Relaxed point defects in AgCuHgSnSe4 (I-4)

Each is one defect in a periodic cell, named by the atoms that it adds and removes. Nearby atoms may have rearranged, and its site needn't be the most stable one. Unless it was free, the lattice is the bulk crystal's, which may come from another functional.

Hg in place of one Cu atom (Ag16Cu15Hg17Se64Sn16, charge +1), relaxed in r2SCAN+rVV10:
128
Lattice="11.6339 11.6339 0 -11.6339 11.6339 0 0 11.6339 12.2522" pbc="T T T"
Ag 0.076 5.838 0.003
Hg -2.923 8.685 0
Ag -5.79 11.576 0.005
Ag 0.016 11.586 0.009
Ag 5.843 11.59 0.001
Ag 5.845 17.402 0.007
Se -1.537 4.426 1.492
Se -10.134 13.012 1.489
Se -7.162 10.092 1.628
Se -1.387 10.146 1.644
Se 4.414 10.148 1.628
Se -1.385 15.956 1.643
Se 4.422 15.956 1.622
Se -4.502 7.346 1.657
Se 1.343 7.359 1.674
Se -4.487 13.144 1.66
Se 1.312 13.149 1.671
Se 7.132 13.13 1.699
Se -7.165 15.968 1.68
Se 1.331 18.936 1.652
Se -4.495 18.968 1.663
Se -1.401 21.726 1.66
Cu 5.788 8.776 3.044
Cu 5.781 14.588 3.045
Sn 2.945 5.892 3.051
Cu -5.786 8.77 3.092
Cu 0.023 8.81 3.064
Sn -8.648 11.603 3.061
Sn -2.901 11.669 3.066
Sn 2.898 11.662 3.061
Hg 11.626 14.543 3.065
Cu -5.776 14.58 3.089
Cu 0.006 14.602 3.069
Sn -2.904 17.479 3.054
Sn 2.92 17.469 3.065
Sn 8.675 17.507 3.08
Cu 0.002 20.337 3.056
Sn -2.951 23.212 3.064
Se -1.381 7.406 4.43
Se 1.444 21.695 4.435
Se -4.366 10.097 4.494
Se 1.445 10.097 4.502
Se -7.168 13.173 4.454
Se -1.367 13.202 4.46
Se 4.43 13.196 4.461
Se -4.362 15.909 4.489
Se 1.444 15.905 4.483
Se 7.211 15.917 4.465
Se -7.18 19.026 4.477
Se -1.383 18.999 4.478
Se 4.44 19.014 4.466
Se -4.425 21.686 4.501
Se -10.089 16.051 4.633
Se -1.51 24.651 4.645
Hg -0.031 11.587 6.127
Ag -2.87 14.493 6.123
Ag 2.922 14.488 6.127
Ag 8.643 14.562 6.144
Hg -5.824 17.386 6.123
Hg -0.023 17.371 6.126
Hg 5.759 17.401 6.147
Ag -8.702 20.305 6.135
Ag -2.886 20.31 6.13
Ag 2.921 20.313 6.122
Ag 8.763 20.32 6.133
Hg -5.865 23.219 6.129
Ag 2.999 26.067 6.135
Hg 11.493 17.5 6.183
Hg 0.126 23.081 6.215
Hg 5.817 23.202 6.157
Se -1.578 10.241 7.799
Se 1.526 13.045 7.773
Se -4.295 13.075 7.763
Se 4.223 16.032 7.798
Se -7.407 16.063 7.783
Se -1.588 16.053 7.802
Se -10.107 18.867 7.773
Se -4.301 18.873 7.763
Se 1.508 18.87 7.753
Se 7.337 18.869 7.752
Se -7.409 21.872 7.804
Se -1.589 21.86 7.805
Se 4.222 21.867 7.797
Se -4.298 24.662 7.778
Se 1.552 24.691 7.778
Se -1.603 27.666 7.795
Sn 0.013 8.756 9.191
Cu -2.936 11.682 9.172
Cu 2.915 11.693 9.201
Sn -5.832 14.58 9.182
Sn -0.002 14.559 9.181
Sn 5.828 14.558 9.187
Cu -8.712 17.504 9.199
Cu -2.93 17.5 9.178
Cu 2.88 17.495 9.165
Cu 8.704 17.495 9.171
Sn -5.811 20.393 9.192
Sn -0.013 20.366 9.198
Sn 5.811 20.375 9.185
Cu -2.884 23.323 9.206
Cu 2.933 23.319 9.215
Sn 0.008 26.199 9.191
Se -1.462 12.968 10.596
Se -4.296 16.105 10.584
Se 1.508 16.122 10.582
Se -7.274 18.811 10.607
Se -1.489 18.805 10.611
Se 4.331 18.797 10.59
Se -10.089 21.915 10.591
Se -4.277 21.928 10.589
Se 1.509 21.929 10.581
Se 7.341 21.917 10.583
Se -7.271 24.625 10.613
Se -1.462 24.638 10.616
Se 4.353 24.643 10.622
Se -4.29 27.738 10.589
Se 1.535 27.74 10.581
Se -1.462 30.431 10.585
Hg 3.012 14.634 12.182
Hg 2.894 20.325 12.21
Hg 8.598 25.997 12.169
Hg -2.929 26.13 12.248
Hg 2.859 26.112 12.249
Ag -5.8 29.047 12.245
Ag 0.009 29.016 12.24
Hg -2.935 31.9 12.213
Hg 2.884 31.915 12.244
Ag -0.057 34.758 12.236

Cu in place of one Hg atom (Ag16Cu17Hg15Se64Sn16, charge -1), relaxed in r2SCAN+rVV10:
128
Lattice="11.6339 11.6339 0 -11.6339 11.6339 0 0 11.6339 12.2522" pbc="T T T"
Hg -8.761 14.461 0.018
Hg 8.704 14.503 0.01
Ag 0.068 17.443 0.011
Hg -2.912 20.348 0.016
Hg 2.894 20.309 0.02
Ag 0.032 23.232 0.026
Se 4.438 10.133 1.64
Se -1.385 10.153 1.627
Se -7.211 15.973 1.63
Se -1.375 15.972 1.623
Se 4.435 15.956 1.643
Se -1.368 4.306 1.673
Se -4.483 7.337 1.661
Se 1.322 7.325 1.66
Se -7.218 10.162 1.659
Se -10.308 13.14 1.705
Se -4.483 13.145 1.655
Se 1.333 13.143 1.661
Se 7.16 13.137 1.684
Se -4.477 18.958 1.662
Se 1.32 19.003 1.721
Se -1.368 21.779 1.677
Cu -5.843 8.767 3.049
Cu -0.021 8.764 3.048
Cu -5.838 14.581 3.039
Cu -0.016 14.583 3.048
Sn -2.908 5.839 3.06
Sn 2.897 5.835 3.071
Cu 5.835 8.764 3.073
Sn -2.913 11.65 3.062
Sn 2.913 11.65 3.058
Cu 5.823 14.571 3.068
Sn -2.901 17.469 3.068
Sn 2.905 17.471 3.065
Sn 2.851 23.244 3.14
Sn -2.869 23.312 3.119
Cu -0.049 26.148 3.131
Cu 0.03 20.46 3.165
Se -1.384 7.375 4.467
Se -4.401 10.091 4.478
Se 1.424 10.083 4.469
Se -7.215 13.206 4.454
Se -1.388 13.193 4.464
Se 4.435 13.183 4.471
Se -10.192 15.879 4.492
Se -4.395 15.896 4.469
Se 1.418 15.903 4.475
Se 7.249 15.908 4.483
Se -7.201 19.012 4.465
Se -1.404 19.024 4.486
Se 4.424 19.014 4.47
Se -4.369 21.705 4.485
Se -1.278 24.701 4.594
Se 1.27 21.886 4.651
Ag 2.854 20.37 6.037
Hg -0.013 11.591 6.124
Ag -2.896 14.512 6.131
Ag 2.923 14.511 6.121
Hg -5.839 17.401 6.125
Hg 0.005 17.445 6.129
Hg 5.8 17.413 6.13
Ag -8.709 20.33 6.127
Ag 8.734 20.328 6.122
Hg -5.797 23.217 6.129
Hg 5.759 23.24 6.116
Cu -0.03 23.298 6.104
Ag -2.84 26.122 6.067
Hg -0.031 29.001 6.118
Ag -2.851 20.374 6.206
Ag 2.899 26.069 6.187
Se -1.401 22.008 7.604
Se 1.381 24.556 7.619
Se -1.572 10.236 7.794
Se -4.287 13.04 7.768
Se 1.541 13.045 7.776
Se -7.399 16.039 7.788
Se -1.562 16.056 7.786
Se 4.242 16.051 7.795
Se -10.116 18.866 7.754
Se -4.282 18.864 7.768
Se 1.553 18.885 7.766
Se 7.357 18.865 7.782
Se 4.223 21.85 7.769
Se -7.385 21.873 7.791
Se -4.255 24.694 7.752
Se -1.587 27.68 7.799
Sn -0.026 20.433 9.11
Cu -2.819 23.244 9.086
Cu 2.822 23.32 9.094
Sn 0.036 26.154 9.125
Sn 0.014 8.748 9.191
Cu -2.897 11.675 9.202
Sn -5.815 14.552 9.189
Sn 0.009 14.563 9.189
Sn 5.836 14.556 9.18
Cu -8.746 17.475 9.179
Cu -2.888 17.492 9.2
Cu 2.898 17.49 9.187
Sn -5.809 20.379 9.188
Sn 5.817 20.388 9.182
Cu -8.7 23.308 9.208
Cu -2.884 29.124 9.214
Se -4.253 21.937 10.538
Se -1.467 12.999 10.618
Se -4.292 16.101 10.59
Se 1.531 16.096 10.6
Se -7.307 18.815 10.597
Se -1.456 18.839 10.579
Se 4.339 18.819 10.602
Se -10.102 21.922 10.598
Se 1.517 21.921 10.564
Se 7.336 21.929 10.598
Se -7.275 24.632 10.62
Se -1.473 24.622 10.56
Se 4.299 24.607 10.553
Se -4.287 27.732 10.597
Se 1.516 27.722 10.576
Se -1.464 30.46 10.625
Ag -0.01 17.405 12.247
Hg -2.93 20.314 12.224
Hg 2.866 20.324 12.236
Ag -5.776 23.191 12.245
Ag 0.011 23.241 12.223
Ag 5.808 23.265 12.249
Hg -2.895 26.108 12.233
Hg 2.898 26.128 12.232
Ag -5.8 29.054 12.245
Ag 5.829 29.058 12.25

Ag in place of one Hg atom (Ag17Cu16Hg15Se64Sn16, charge -1), relaxed in r2SCAN+rVV10:
128
Lattice="11.6339 11.6339 0 -11.6339 11.6339 0 0 11.6339 12.2522" pbc="T T T"
Hg -8.761 14.459 0.005
Hg 8.693 14.497 0.005
Ag 0.004 17.429 0.005
Ag 5.829 17.419 -0.001
Hg -2.915 20.326 0.001
Hg 2.909 20.308 0.009
Ag 0.021 23.228 0.002
Se -1.378 4.322 1.635
Se -1.388 10.138 1.637
Se 4.433 10.121 1.648
Se -7.189 10.156 1.625
Se -7.208 15.957 1.629
Se -1.38 15.956 1.646
Se -4.489 7.328 1.673
Se 1.331 7.319 1.675
Se -10.306 13.128 1.677
Se -4.478 13.149 1.673
Se 1.338 13.14 1.666
Se 7.128 13.14 1.655
Se 4.442 15.955 1.652
Se -4.482 18.955 1.662
Se 1.331 18.963 1.667
Se -1.377 21.771 1.651
Sn -2.904 5.832 3.058
Cu -5.846 8.764 3.054
Cu -0.009 8.761 3.062
Cu 5.841 8.763 3.078
Sn -2.912 11.641 3.069
Sn 2.921 11.652 3.064
Sn 8.742 11.684 3.064
Cu 11.597 14.538 3.072
Cu -5.849 14.564 3.056
Cu 0.008 14.575 3.066
Cu 5.839 14.585 3.081
Sn -8.721 17.461 3.072
Sn -2.913 17.461 3.068
Sn 2.907 17.47 3.061
Cu 0.025 20.402 3.09
Sn 2.878 23.235 3.086
Se -1.38 7.368 4.467
Se -4.401 10.082 4.484
Se 1.434 10.084 4.477
Se -7.225 13.186 4.452
Se -1.385 13.189 4.464
Se 4.444 13.188 4.472
Se -10.205 15.878 4.468
Se -4.4 15.892 4.476
Se 1.426 15.91 4.484
Se 7.267 15.901 4.494
Se -7.193 19.005 4.469
Se -1.39 19.011 4.46
Se 4.418 19.019 4.467
Se -4.362 21.721 4.472
Se 1.37 21.768 4.514
Se -1.358 24.78 4.472
Hg -0.021 11.582 6.123
Ag -2.892 14.506 6.128
Ag 2.925 14.508 6.12
Hg -5.835 17.398 6.137
Hg -0.007 17.437 6.13
Hg 5.79 17.408 6.107
Ag -8.706 20.32 6.131
Ag 8.739 20.317 6.122
Ag -2.845 20.354 6.142
Ag 2.887 20.366 6.092
Hg -5.8 23.209 6.123
Ag -0.035 23.244 6.124
Hg 5.754 23.226 6.117
Ag -2.864 26.085 6.107
Ag 2.881 26.081 6.142
Hg -0.023 29.002 6.118
Se -1.574 10.226 7.795
Se -4.298 13.042 7.757
Se 1.524 13.052 7.763
Se -7.396 16.018 7.776
Se -1.576 16.06 7.785
Se 4.24 16.054 7.786
Se -10.101 18.846 7.76
Se 7.35 18.849 7.768
Se -4.288 18.885 7.752
Se 1.529 18.89 7.768
Se -7.388 21.873 7.789
Se -1.524 21.897 7.76
Se 4.229 21.857 7.797
Se 1.482 24.631 7.752
Se -4.271 24.671 7.777
Se -1.565 27.648 7.787
Cu -2.914 11.672 9.183
Cu 2.907 11.668 9.185
Sn -5.814 14.549 9.192
Sn -0.006 14.564 9.185
Sn 5.826 14.56 9.177
Cu -8.714 17.446 9.176
Cu -2.927 17.5 9.175
Cu 2.886 17.493 9.171
Sn -11.62 20.364 9.184
Sn -5.813 20.381 9.191
Sn -0.036 20.395 9.172
Sn 5.82 20.366 9.181
Cu -2.878 23.249 9.169
Cu 2.878 23.314 9.169
Sn 0.047 26.169 9.18
Cu -2.888 29.075 9.173
Se -1.482 12.996 10.604
Se -4.296 16.102 10.585
Se 1.533 16.088 10.586
Se -7.3 18.805 10.591
Se -1.476 18.793 10.604
Se 4.332 18.805 10.599
Se -10.104 21.911 10.589
Se -4.291 21.919 10.596
Se 1.518 21.912 10.585
Se 7.339 21.913 10.584
Se -7.293 24.631 10.594
Se -1.476 24.622 10.588
Se 4.332 24.619 10.601
Se -4.288 27.726 10.594
Se 1.521 27.749 10.606
Se -1.489 30.442 10.592
Ag 0.029 17.406 12.246
Hg -2.93 20.292 12.235
Hg 2.867 20.311 12.24
Ag 0.012 23.228 12.242
Ag 5.821 23.214 12.25
Ag -5.793 23.254 12.247
Hg -2.905 26.113 12.245
Hg 2.893 26.14 12.242
Ag -5.801 29.046 12.246
